Relaxed structures from a DFT study of the intrinsic stacking fault on (111) in a random zinc-blende Ga0.25Al0.75As alloy

They can include metastable forms and reference structures, such as a clean host or a free molecule. Learned potentials proposed many of the starting structures, and made any amorphous part.

The alloy (54 Al, 72 As and 18 Ga atoms), relaxed in r2SCAN:
144
Lattice="12.0427 -6.9528 0 0 13.9057 0 -2.0071 1.1588 19.6921" pbc="T T T"
Al 8.029 -4.633 0.421
Al 2.006 -1.158 0.417
Al 6.022 -1.156 0.424
Ga 10.034 -1.152 0.429
Al 0.001 2.321 0.416
Al 4.016 2.315 0.421
Ga 8.034 2.313 0.426
Al 2.007 5.794 0.422
Al 6.025 5.793 0.421
Al 10.034 5.796 0.418
Ga -0.004 9.268 0.422
Al 4.014 9.268 0.417
As 8.027 -4.635 2.889
As 2.006 -1.157 2.887
As 6.021 -1.161 2.891
As 10.033 -1.16 2.894
As 0 2.318 2.884
As 4.012 2.318 2.889
As 8.029 2.317 2.893
As 2.01 5.793 2.888
As 6.023 5.792 2.889
As 10.035 5.794 2.886
As 0.001 9.272 2.891
As 4.014 9.271 2.885
Al 10.035 -3.482 3.705
Al -0.003 0.004 3.706
Ga 4.015 0.001 3.714
Ga 8.025 0.001 3.711
Al 2.004 3.475 3.707
Al 6.02 3.474 3.707
Al 10.035 3.477 3.705
Al 0.001 6.952 3.703
Al 4.018 6.955 3.706
Ga 8.028 6.955 3.715
Al 2.01 10.431 3.704
Al 6.02 10.425 3.711
As 6.02 -3.475 6.167
As 10.035 -3.474 6.163
As 4.01 0 6.173
As 8.027 -0.001 6.17
As 2.009 3.476 6.165
As 6.019 3.477 6.165
As 10.036 3.476 6.164
As 0.001 6.953 6.163
As 4.014 6.953 6.164
As 8.029 6.952 6.172
As 2.004 10.428 6.164
As -0.002 13.905 6.163
Ga 10.037 -5.789 6.985
Al 8.029 -2.321 6.986
Al 1.999 1.16 6.985
Al 6.02 1.16 6.982
Al 10.037 1.157 6.982
Ga 0.002 4.633 6.985
Al 4.013 4.638 6.986
Al 8.028 4.631 6.984
Al 2.008 8.109 6.985
Ga 6.022 8.112 6.985
Al 0 11.589 6.984
Al 4.01 11.586 6.984
As 10.037 -5.796 9.444
As 4.015 -2.319 9.442
As 8.029 -2.316 9.443
As 2.01 1.158 9.443
As 6.022 1.159 9.442
As 10.037 1.157 9.441
As 0.001 4.634 9.442
As 4.018 4.633 9.443
As 8.03 4.635 9.441
As 2.008 8.111 9.443
As 6.025 8.113 9.446
As 0.001 11.583 9.441
Al 8.033 -4.632 10.259
Ga 2.006 -1.158 10.263
Al 6.02 -1.157 10.262
Al 10.037 -1.16 10.261
Ga 0.002 2.316 10.259
Al 4.014 2.317 10.266
Al 8.031 2.318 10.26
Ga 2.007 5.792 10.261
Al 6.022 5.795 10.26
Al 10.04 5.791 10.259
Al 0 9.266 10.262
Al 4.013 9.269 10.262
As 2.005 -1.158 12.723
As 6.021 -1.157 12.72
As 10.033 -1.158 12.719
As -0.002 2.316 12.72
As 4.013 2.321 12.722
As 8.026 2.318 12.719
As 2.007 5.795 12.721
As 6.02 5.798 12.719
As 10.033 5.795 12.716
As -0.001 9.272 12.719
As 4.013 9.273 12.72
As 8.027 9.27 12.719
Al 6.022 -3.474 13.539
Ga 10.037 -3.477 13.537
Al 4.013 0.002 13.537
Al 8.029 0.002 13.541
Al 2.003 3.478 13.536
Al 6.023 3.481 13.539
Ga 10.035 3.477 13.539
Ga -0.003 6.952 13.536
Al 4.013 6.957 13.538
Al 8.03 6.952 13.538
Al 2.004 10.43 13.539
Al -0.006 13.903 13.535
As 6.021 -3.477 15.996
As 10.036 -3.478 15.997
As 0.004 0.001 15.994
As 4.016 0.002 15.996
As 8.029 -0.001 15.996
As 2.009 3.476 15.995
As 6.021 3.477 15.996
As 10.036 3.473 15.996
As 0 6.952 15.996
As 4.014 6.953 15.996
As 8.026 6.952 15.995
As 2.009 10.431 15.997
Al 4.014 -2.314 16.822
Al 8.028 -2.318 16.82
Al 2.009 1.159 16.823
Al 6.026 1.161 16.821
Al 10.034 1.157 16.819
Al 0.002 4.633 16.817
Al 4.017 4.636 16.822
Ga 8.032 4.634 16.82
Al 2.006 8.113 16.819
Al 6.021 8.111 16.823
Ga 10.036 8.106 16.817
Ga -0.005 11.589 16.819
As 10.034 -5.794 19.287
As 4.014 -2.315 19.289
As 8.028 -2.314 19.287
As 2.008 1.158 19.289
As 6.022 1.158 19.288
As 10.036 1.158 19.287
As 0.002 4.637 19.286
As 4.016 4.634 19.289
As 8.029 4.635 19.289
As 2.007 8.109 19.287
As 6.021 8.113 19.288
As -0.002 11.587 19.288

The alloy (54 Al, 72 As and 18 Ga atoms), relaxed in r2SCAN:
144
Lattice="12.0427 -6.9528 0 0 13.9057 0 0 -2.3176 19.6923" pbc="T T T"
Al 8.03 -4.633 0.424
Ga 12.041 -4.63 0.426
Al 2.009 -1.155 0.415
Al 6.024 -1.162 0.422
Ga 10.041 -1.164 0.429
Al 4.013 2.319 0.423
Al 8.033 2.318 0.417
Al 12.041 2.318 0.418
Ga 2.002 5.791 0.428
Al 6.019 5.793 0.421
Al 10.034 5.795 0.416
Al 4.014 9.271 0.418
As 8.028 -4.638 2.891
As 12.04 -4.638 2.893
As 2.007 -1.158 2.883
As 6.02 -1.159 2.889
As 10.036 -1.16 2.894
As 4.017 2.316 2.889
As 8.031 2.316 2.886
As 2.008 5.795 2.894
As 6.022 5.794 2.887
As 10.034 5.793 2.886
As -0.001 9.271 2.886
As 4.013 9.272 2.887
Ga 6.023 -3.476 3.714
Ga 10.033 -3.477 3.711
Al 0 -0.006 3.704
Al 4.011 -0.002 3.707
Al 8.028 -0.003 3.707
Al 2.008 3.474 3.704
Al 6.026 3.478 3.706
Ga 10.036 3.478 3.715
Al 8.028 6.948 3.71
Al 0 6.953 3.706
Al 4.018 6.955 3.705
Al 2.005 10.433 3.706
As 6.018 -3.477 6.173
As 10.035 -3.479 6.17
As 0 0.001 6.163
As 4.016 -0.001 6.165
As 8.027 0 6.165
As 2.008 3.475 6.163
As 6.022 3.475 6.164
As 10.037 3.475 6.171
As 0.001 6.951 6.165
As 4.012 6.951 6.164
As 8.028 6.953 6.167
As 2.006 10.427 6.163
Al 10.036 -5.798 6.986
Al 4.006 -2.317 6.985
Al 8.027 -2.317 6.982
Ga 2.009 1.155 6.985
Al 6.02 1.161 6.986
Al 10.036 1.154 6.984
Al 0.001 4.632 6.982
Al 4.016 4.632 6.985
Ga 8.03 4.635 6.985
Al 2.007 8.112 6.984
Al 6.017 8.108 6.984
Ga 0.002 11.592 6.985
As 10.035 -5.79 9.443
As 4.016 -2.315 9.443
As 8.027 -2.314 9.442
As 2.007 1.16 9.442
As 6.023 1.159 9.443
As 10.036 1.162 9.441
As 0 4.636 9.441
As 4.014 4.638 9.442
As 8.03 4.639 9.446
As 2.007 8.11 9.441
As 6.021 8.113 9.442
As -0.001 11.589 9.444
Al 8.026 -4.631 10.262
Ga 2.008 -1.158 10.259
Al 6.02 -1.157 10.266
Al 10.037 -1.157 10.26
Al 0.001 2.319 10.26
Ga 4.013 2.317 10.261
Al 8.028 2.321 10.261
Al 2.006 5.791 10.262
Al 6.019 5.795 10.262
Al 10.039 5.8 10.259
Al 0.003 9.27 10.259
Ga 4.012 9.273 10.262
As 8.03 -4.635 12.72
As 2.008 -1.164 12.72
As 6.022 -1.159 12.722
As 10.035 -1.161 12.719
As -0.001 2.315 12.718
As 4.016 2.316 12.72
As 8.028 2.319 12.72
As 2.008 5.792 12.719
As 6.023 5.793 12.72
As 10.035 5.79 12.719
As -0.001 9.269 12.716
As 4.014 9.269 12.723
Al 6.022 -3.477 13.537
Al 10.037 -3.477 13.541
Ga 0.002 -0.003 13.536
Al 4.011 -0.001 13.536
Al 8.032 0.002 13.539
Ga 2.006 3.474 13.535
Al 6.021 3.478 13.538
Al 10.039 3.473 13.538
Ga 0 6.951 13.538
Al 4.013 6.952 13.539
Al 8.03 6.954 13.539
Al 2.003 10.423 13.535
As 6.021 -3.473 15.996
As 10.036 -3.476 15.996
As 0 0 15.996
As 4.014 0.001 15.995
As 8.026 0.001 15.996
As 2.007 3.476 15.996
As 6.02 3.48 15.996
As 10.033 3.479 15.995
As 0 6.95 15.996
As 4.016 6.955 15.996
As 8.029 6.954 15.996
As 2.01 10.432 15.994
Al 10.037 -5.794 16.819
Al 4.015 -2.315 16.823
Al 8.032 -2.317 16.823
Al 2.006 1.159 16.817
Al 6.021 1.162 16.822
Ga 10.039 1.162 16.817
Al 0 4.63 16.819
Al 4.01 4.637 16.82
Al 8.027 4.637 16.824
Ga 2.003 8.115 16.817
Al 6.021 8.115 16.823
Ga 0 11.587 16.819
As 10.036 -5.795 19.288
As 4.017 -2.315 19.288
As 8.032 -2.32 19.289
As 2.006 1.159 19.287
As 6.021 1.158 19.288
As 10.037 1.16 19.287
As 0 4.635 19.287
As 4.01 4.634 19.288
As 8.026 4.638 19.289
As 2.006 8.112 19.288
As 6.023 8.111 19.289
As 0 11.592 19.288

The alloy (54 Al, 72 As and 18 Ga atoms), relaxed in r2SCAN:
144
Lattice="12.0427 -6.9528 0 0 13.9057 0 2.0071 1.1588 19.6922" pbc="T T T"
Al 12.043 -4.634 0.417
Al 6.02 -1.159 0.422
Al 10.037 -1.157 0.422
Al 4.013 2.322 0.419
Al 8.03 2.314 0.418
Ga 12.047 2.313 0.424
Ga 2.005 5.801 0.429
Al 6.021 5.795 0.423
Al 10.041 5.794 0.416
Ga 4.009 9.267 0.424
Al 8.028 9.269 0.421
Al 2.005 12.749 0.418
As 12.042 -4.636 2.886
As 6.021 -1.156 2.89
As 10.036 -1.162 2.89
As 4.014 2.32 2.886
As 8.028 2.318 2.887
As 12.044 2.317 2.892
As 2.005 5.792 2.895
As 6.024 5.793 2.889
As 10.039 5.792 2.886
As 4.015 9.273 2.892
As 8.03 9.271 2.888
As 2.006 12.747 2.887
Al 10.036 -3.481 3.711
Al 4.012 0.004 3.706
Ga 8.031 0.001 3.714
Ga 12.04 0 3.71
Al 2.007 3.471 3.705
Al 6.019 3.475 3.707
Al 10.035 3.473 3.706
Al 4.015 6.952 3.704
Al 8.034 6.954 3.706
Ga 12.043 6.954 3.715
Al 2.007 10.43 3.705
Al 6.025 10.431 3.705
As 10.036 -3.475 6.167
As 4.014 -0.001 6.163
As 8.026 0.001 6.172
As 12.043 -0.001 6.17
As 2.007 3.479 6.164
As 6.025 3.476 6.165
As 10.035 3.477 6.164
As 4.016 6.953 6.163
As 8.03 6.952 6.164
As 12.045 6.952 6.171
As 2.009 10.429 6.164
As 6.02 10.428 6.164
Al 8.025 -2.32 6.984
Al 12.044 -2.32 6.986
Ga 2.01 1.164 6.986
Al 6.014 1.16 6.984
Al 10.035 1.16 6.982
Ga 4.017 4.632 6.985
Al 8.028 4.638 6.987
Al 12.043 4.631 6.984
Al 2.009 8.109 6.982
Al 6.024 8.109 6.985
Ga 10.037 8.113 6.986
Al 4.015 11.589 6.984
As 8.027 -2.319 9.442
As 12.04 -2.316 9.443
As 2.005 1.157 9.444
As 6.022 1.158 9.443
As 10.033 1.159 9.443
As 4.013 4.634 9.442
As 8.029 4.633 9.444
As 12.041 4.635 9.441
As 2.005 8.11 9.44
As 6.02 8.111 9.442
As 10.036 8.113 9.446
As 4.012 11.583 9.441
Al 12.045 -4.632 10.259
Ga 6.018 -1.159 10.262
Al 10.032 -1.157 10.262
Ga 4.014 2.316 10.259
Al 8.026 2.317 10.266
Al 12.043 2.318 10.26
Al 2.007 5.793 10.26
Ga 6.019 5.792 10.261
Al 10.034 5.795 10.261
Al 4.012 9.265 10.262
Al 8.025 9.269 10.262
Al 2.009 12.744 10.259
As 12.044 -4.636 12.719
As 6.022 -1.157 12.722
As 10.039 -1.156 12.72
As 4.016 2.316 12.72
As 8.031 2.321 12.722
As 12.044 2.318 12.719
As 2.007 5.794 12.718
As 6.025 5.795 12.72
As 10.037 5.798 12.72
As 4.017 9.271 12.719
As 8.032 9.273 12.72
As 2.008 12.748 12.716
Al 10.039 -3.474 13.539
Al 4.011 -0.003 13.535
Al 8.03 0.002 13.537
Al 12.046 0.002 13.541
Ga 2.011 3.476 13.537
Al 6.02 3.478 13.536
Al 10.04 3.481 13.54
Ga 4.014 6.952 13.535
Al 8.03 6.957 13.537
Al 12.047 6.952 13.539
Ga 2.009 10.43 13.538
Al 6.021 10.43 13.538
As 10.033 -3.477 15.997
As 4.017 -0.001 15.993
As 8.027 0.001 15.996
As 12.043 -0.001 15.997
As 2.007 3.476 15.996
As 6.021 3.475 15.995
As 10.034 3.477 15.997
As 4.014 6.951 15.995
As 8.026 6.955 15.996
As 12.038 6.953 15.995
As 2.006 10.426 15.996
As 6.022 10.43 15.996
Al 8.025 -2.316 16.823
Al 12.041 -2.32 16.82
Ga 2.007 1.153 16.816
Al 6.02 1.158 16.823
Al 10.037 1.159 16.822
Al 4.015 4.635 16.818
Al 8.028 4.638 16.821
Ga 12.048 4.636 16.82
Al 2.009 8.109 16.818
Al 6.016 8.114 16.819
Al 10.033 8.112 16.824
Ga 4.01 11.587 16.819
As 8.026 -2.318 19.289
As 12.042 -2.316 19.287
As 2.008 1.16 19.286
As 6.021 1.16 19.289
As 10.036 1.156 19.288
As 4.013 4.64 19.286
As 8.029 4.637 19.288
As 12.046 4.633 19.289
As 2.008 8.111 19.287
As 6.02 8.11 19.287
As 10.035 8.11 19.289
As 4.013 11.588 19.288

The alloy (54 Al, 72 As and 18 Ga atoms), relaxed in r2SCAN:
144
Lattice="12.0427 -6.9528 0 0 13.9057 0 0 -2.3176 19.6922" pbc="T T T"
Al 10.037 -5.793 0.406
Al 4.018 -2.318 0.406
Al 8.032 -2.317 0.409
Ga 12.04 -2.317 0.409
Al 2.005 1.159 0.405
Al 6.023 1.161 0.409
Ga 10.037 1.16 0.406
Al 4.01 4.638 0.41
Al 8.028 4.634 0.406
Al 12.041 4.632 0.402
Ga 2.006 8.112 0.405
Al 6.02 8.116 0.408
As 10.037 -5.794 2.874
As 4.014 -2.318 2.874
As 8.029 -2.317 2.876
As 2.006 1.155 2.872
As 6.021 1.159 2.875
As 10.034 1.16 2.875
As -0.001 4.636 2.877
As 4.015 4.636 2.875
As 8.03 4.637 2.874
As 2.008 8.112 2.874
As 6.023 8.111 2.875
As 0 11.589 2.871
Ga 6.023 -3.477 3.706
Ga 10.034 -3.478 3.704
Al 0.001 0 3.7
Al 4.014 0 3.699
Al 8.027 0.002 3.7
Al 2.007 3.471 3.697
Al 6.025 3.476 3.7
Ga 10.037 3.479 3.705
Al -0.001 6.956 3.694
Al 4.014 6.955 3.698
Al 8.032 6.955 3.701
Al 2.004 10.428 3.697
As 6.018 -3.477 6.173
As 10.035 -3.48 6.172
As 0.002 0 6.167
As 4.016 0.001 6.166
As 8.026 0.002 6.167
As 2.008 3.472 6.165
As 6.024 3.477 6.167
As 10.037 3.477 6.173
As 0.001 6.952 6.163
As 4.01 6.952 6.166
As 8.029 6.953 6.168
As 2.003 10.426 6.165
Al 10.037 -5.799 6.988
Al 4.005 -2.316 6.983
Al 8.027 -2.317 6.982
Ga 2.009 1.154 6.994
Al 6.02 1.162 6.989
Al 10.036 1.155 6.984
Al 0.002 4.632 6.981
Al 4.016 4.632 6.985
Ga 8.031 4.636 6.991
Al 2.006 8.112 6.986
Al 6.018 8.108 6.984
Ga 0.002 11.592 6.992
As 10.035 -5.792 9.446
As 4.016 -2.318 9.442
As 8.028 -2.317 9.443
As 2.008 1.157 9.449
As 6.023 1.157 9.446
As 10.036 1.159 9.442
As 0 4.634 9.441
As 4.013 4.635 9.443
As 8.03 4.637 9.45
As 2.006 8.106 9.444
As 6.021 8.11 9.443
As 0 11.587 9.449
Al 8.026 -4.633 10.263
Ga 2.009 -1.161 10.263
Al 6.02 -1.159 10.266
Al 10.037 -1.158 10.261
Al 0 2.317 10.263
Ga 4.014 2.316 10.264
Al 8.029 2.318 10.262
Al 2.006 5.789 10.264
Al 6.018 5.793 10.263
Al 10.039 5.799 10.262
Al 0.003 9.267 10.262
Ga 4.012 9.271 10.263
As 8.03 -4.632 12.721
As 2.008 -1.16 12.723
As 6.022 -1.155 12.723
As 10.035 -1.158 12.72
As -0.001 2.32 12.72
As 4.016 2.32 12.723
As 8.028 2.323 12.721
As 2.008 5.796 12.721
As 6.022 5.798 12.722
As 10.035 5.795 12.721
As -0.001 9.272 12.718
As 4.014 9.273 12.724
Al 6.022 -3.474 13.539
Al 10.037 -3.474 13.542
Ga 0.002 0 13.539
Al 4.012 0.002 13.539
Al 8.032 0.005 13.54
Ga 2.006 3.477 13.538
Al 6.022 3.482 13.54
Al 10.039 3.476 13.541
Ga 0 6.953 13.542
Al 4.013 6.955 13.54
Al 8.03 6.957 13.541
Al 2.003 10.426 13.538
As 6.021 -3.476 15.999
As 10.035 -3.479 15.999
As 0.001 -0.003 15.998
As 4.015 -0.002 15.998
As 8.028 -0.001 15.997
As 2.007 3.474 15.999
As 6.02 3.476 15.999
As 10.033 3.475 15.998
As 0 6.948 16
As 4.015 6.953 15.997
As 8.027 6.951 15.999
As 2.01 10.428 15.997
Al 10.036 -5.797 16.816
Al 4.014 -2.318 16.819
Al 8.031 -2.317 16.818
Al 2.007 1.156 16.814
Al 6.022 1.16 16.818
Ga 10.039 1.158 16.816
Al 0 4.631 16.813
Al 4.011 4.637 16.816
Al 8.028 4.634 16.82
Ga 2.003 8.111 16.816
Al 6.02 8.113 16.818
Ga 0 11.582 16.814
As 10.035 -5.795 19.274
As 4.015 -2.316 19.276
As 8.028 -2.318 19.275
As 2.007 1.16 19.273
As 6.018 1.161 19.276
As 10.035 1.16 19.275
As 0.001 4.636 19.272
As 4.016 4.636 19.274
As 8.027 4.636 19.276
As 2.008 8.115 19.275
As 6.024 8.114 19.275
As -0.001 11.587 19.274

The alloy (54 Al, 72 As and 18 Ga atoms), relaxed in r2SCAN:
144
Lattice="12.0427 -6.9528 0 0 13.9057 0 2.0071 1.1588 19.6921" pbc="T T T"
Al 8.032 -2.315 0.41
Ga 12.042 -2.316 0.409
Al 2.003 1.157 0.405
Al 6.024 1.16 0.409
Ga 10.037 1.155 0.406
Al 4.009 4.636 0.408
Al 8.025 4.633 0.406
Al 12.041 4.633 0.403
Ga 2.002 8.11 0.407
Al 6.018 8.113 0.408
Al 10.038 8.11 0.406
Al 4.016 11.587 0.406
As 8.029 -2.319 2.875
As 12.044 -2.319 2.877
As 2.006 1.159 2.872
As 6.021 1.159 2.875
As 10.036 1.161 2.875
As 4.015 4.632 2.874
As 8.028 4.634 2.873
As 12.042 4.637 2.873
As 2.006 8.114 2.876
As 6.022 8.113 2.874
As 10.037 8.113 2.873
As 4.013 11.586 2.873
Al 10.037 -3.475 3.701
Al 4.012 -0.002 3.698
Ga 8.031 -0.001 3.703
Ga 12.041 -0.002 3.697
Al 2.01 3.476 3.699
Al 6.022 3.476 3.701
Al 10.036 3.481 3.7
Al 4.014 6.948 3.697
Al 8.032 6.952 3.698
Ga 12.043 6.956 3.708
Al 2.004 10.433 3.699
Al 6.02 10.431 3.7
As 10.037 -3.476 6.168
As 4.011 -0.002 6.165
As 8.026 0 6.172
As 12.042 -0.003 6.167
As 2.009 3.478 6.167
As 6.023 3.478 6.168
As 10.033 3.478 6.167
As 4.016 6.949 6.165
As 8.031 6.953 6.165
As 12.045 6.953 6.174
As 2.008 10.428 6.167
As 6.018 10.428 6.167
Al 8.025 -2.321 6.984
Al 12.044 -2.321 6.988
Ga 2.009 1.164 6.992
Al 6.013 1.16 6.983
Al 10.035 1.16 6.981
Ga 4.016 4.632 6.994
Al 8.027 4.639 6.989
Al 12.043 4.632 6.986
Al 2.008 8.108 6.981
Al 6.023 8.108 6.985
Ga 10.038 8.113 6.991
Al 4.014 11.589 6.987
As 8.029 -2.317 9.443
As 12.043 -2.314 9.445
As 2.008 1.159 9.448
As 6.024 1.16 9.442
As 10.036 1.161 9.442
As 4.015 4.635 9.449
As 8.031 4.635 9.446
As 12.044 4.636 9.443
As 2.007 8.111 9.441
As 6.021 8.112 9.443
As 10.038 8.115 9.45
As 4.014 11.584 9.444
Al 12.046 -4.63 10.262
Ga 6.019 -1.157 10.263
Al 10.033 -1.156 10.263
Ga 4.017 2.316 10.262
Al 8.028 2.318 10.266
Al 12.045 2.319 10.262
Al 2.008 5.795 10.263
Ga 6.022 5.793 10.264
Al 10.036 5.796 10.263
Al 4.013 9.266 10.263
Al 8.026 9.271 10.263
Al 2.011 12.744 10.261
As 12.041 -4.638 12.72
As 6.019 -1.159 12.724
As 10.035 -1.158 12.721
As 4.013 2.313 12.722
As 8.028 2.318 12.723
As 12.041 2.316 12.72
As 2.004 5.793 12.721
As 6.022 5.794 12.723
As 10.034 5.796 12.722
As 4.013 9.269 12.72
As 8.028 9.271 12.722
As 2.005 12.746 12.718
Al 10.036 -3.475 13.541
Al 4.009 -0.005 13.537
Al 8.028 0.001 13.539
Al 12.043 0 13.543
Ga 2.008 3.474 13.539
Al 6.018 3.476 13.538
Al 10.038 3.48 13.54
Ga 4.011 6.951 13.538
Al 8.027 6.956 13.54
Al 12.045 6.95 13.541
Ga 2.006 10.428 13.541
Al 6.019 10.429 13.54
As 10.036 -3.475 15.999
As 4.019 0.002 15.996
As 8.03 0.003 15.999
As 12.044 0 15.999
As 2.009 3.477 15.998
As 6.024 3.477 15.998
As 10.037 3.479 15.998
As 4.016 6.953 15.999
As 8.029 6.956 15.999
As 12.041 6.954 15.998
As 2.009 10.428 16
As 6.024 10.432 15.998
Al 8.029 -2.314 16.818
Al 12.044 -2.318 16.816
Ga 2.008 1.155 16.814
Al 6.023 1.16 16.819
Al 10.04 1.162 16.818
Al 4.016 4.634 16.813
Al 8.03 4.639 16.817
Ga 12.047 4.637 16.817
Al 2.008 8.109 16.813
Al 6.019 8.116 16.816
Al 10.036 8.113 16.82
Ga 4.012 11.59 16.816
As 8.031 -2.316 19.275
As 12.041 -2.32 19.274
As 2.006 1.156 19.274
As 6.021 1.16 19.276
As 10.034 1.158 19.274
As 4.013 4.634 19.272
As 8.024 4.636 19.275
As 12.042 4.634 19.275
As 2.007 8.11 19.272
As 6.02 8.111 19.274
As 10.034 8.111 19.276
As 4.013 11.588 19.275

The alloy (54 Al, 72 As and 18 Ga atoms), relaxed in r2SCAN:
144
Lattice="12.0427 -6.9528 0 0 13.9057 0 -2.0071 1.1588 19.6922" pbc="T T T"
Al 4.018 -2.317 0.406
Al 8.033 -2.315 0.41
Al 2.008 1.157 0.406
Al 6.024 1.158 0.408
Ga 10.036 1.157 0.406
Ga 0 4.635 0.406
Al 4.011 4.636 0.409
Al 8.026 4.635 0.407
Ga 2.006 8.111 0.405
Al 6.022 8.113 0.408
Al 10.036 8.109 0.406
Al 0.001 11.584 0.403
As 10.037 -5.794 2.873
As 4.015 -2.319 2.874
As 8.029 -2.318 2.876
As 2.006 1.158 2.873
As 6.022 1.161 2.875
As 10.034 1.161 2.875
As 0.001 4.63 2.875
As 4.014 4.634 2.875
As 8.028 4.636 2.874
As 2.009 8.113 2.875
As 6.022 8.115 2.875
As 0 11.587 2.871
Al 6.024 -3.474 3.703
Al 10.036 -3.477 3.698
Ga 4.016 -0.001 3.705
Ga 8.027 -0.001 3.703
Al 2.009 3.475 3.698
Al 6.021 3.479 3.703
Al 10.034 3.48 3.699
Al 0 6.948 3.691
Al 4.018 6.952 3.697
Ga 8.029 6.956 3.707
Al 2.006 10.431 3.698
Al -0.001 13.903 3.699
As 6.022 -3.475 6.169
As 10.038 -3.475 6.167
As 4.011 -0.001 6.172
As 8.028 -0.003 6.171
As 2.008 3.478 6.166
As 6.018 3.479 6.169
As 10.036 3.475 6.166
As 0.001 6.949 6.162
As 4.016 6.954 6.165
As 8.03 6.954 6.173
As 2.003 10.427 6.166
As -0.004 13.903 6.165
Ga 10.037 -5.789 6.992
Al 8.03 -2.322 6.988
Al 1.998 1.16 6.983
Al 6.02 1.16 6.982
Al 10.037 1.155 6.981
Ga 0.002 4.632 6.994
Al 4.012 4.64 6.989
Al 8.028 4.632 6.986
Al 2.008 8.108 6.984
Ga 6.023 8.113 6.99
Al -0.001 11.589 6.987
Al 4.01 11.585 6.984
As 10.035 -5.794 9.448
As 4.013 -2.318 9.443
As 8.027 -2.314 9.445
As 2.008 1.16 9.442
As 6.02 1.161 9.443
As 10.035 1.158 9.441
As 0 4.635 9.449
As 4.015 4.635 9.446
As 8.028 4.637 9.443
As 2.005 8.112 9.443
As 6.022 8.115 9.45
As -0.001 11.584 9.445
Al 8.031 -4.63 10.262
Ga 2.004 -1.157 10.264
Al 6.018 -1.156 10.263
Al 10.035 -1.158 10.263
Ga 0.002 2.316 10.262
Al 4.012 2.318 10.266
Al 8.03 2.319 10.261
Ga 2.007 5.793 10.265
Al 6.021 5.796 10.263
Al 10.038 5.791 10.261
Al -0.002 9.266 10.264
Al 4.011 9.271 10.263
As 2.008 -1.159 12.724
As 6.024 -1.158 12.721
As 10.036 -1.16 12.721
As 0.002 2.313 12.722
As 4.017 2.319 12.723
As 8.03 2.316 12.72
As 2.01 5.794 12.724
As 6.023 5.796 12.722
As 10.037 5.793 12.718
As 0.002 9.269 12.721
As 4.017 9.271 12.722
As 8.03 9.268 12.72
Al 6.025 -3.475 13.541
Ga 10.039 -3.478 13.539
Al 4.016 0.001 13.539
Al 8.032 0.001 13.542
Al 2.006 3.476 13.539
Al 6.026 3.48 13.54
Ga 10.037 3.475 13.542
Ga 0 6.951 13.538
Al 4.016 6.956 13.54
Al 8.033 6.95 13.541
Al 2.007 10.429 13.54
Al -0.003 13.901 13.538
As 6.018 -3.476 15.999
As 10.034 -3.476 15.998
As 0.001 0.002 15.997
As 4.013 0.003 15.999
As 8.027 0 15.999
As 2.006 3.477 15.998
As 6.019 3.479 15.997
As 10.034 3.475 16
As -0.002 6.953 15.999
As 4.011 6.956 15.999
As 8.025 6.954 15.998
As 2.006 10.432 15.997
Al 4.012 -2.314 16.818
Al 8.027 -2.318 16.815
Al 2.006 1.16 16.819
Al 6.023 1.162 16.817
Al 10.034 1.156 16.813
Al -0.001 4.634 16.813
Al 4.014 4.638 16.818
Ga 8.03 4.637 16.816
Al 2.002 8.116 16.816
Al 6.019 8.113 16.819
Ga 10.034 8.108 16.814
Ga -0.005 11.59 16.816
As 10.037 -5.796 19.275
As 4.018 -2.317 19.275
As 8.028 -2.321 19.273
As 2.009 1.159 19.276
As 6.021 1.157 19.274
As 10.037 1.158 19.272
As 0.002 4.634 19.272
As 4.012 4.635 19.275
As 8.029 4.635 19.275
As 2.009 8.11 19.274
As 6.021 8.11 19.276
As 0.002 11.589 19.275
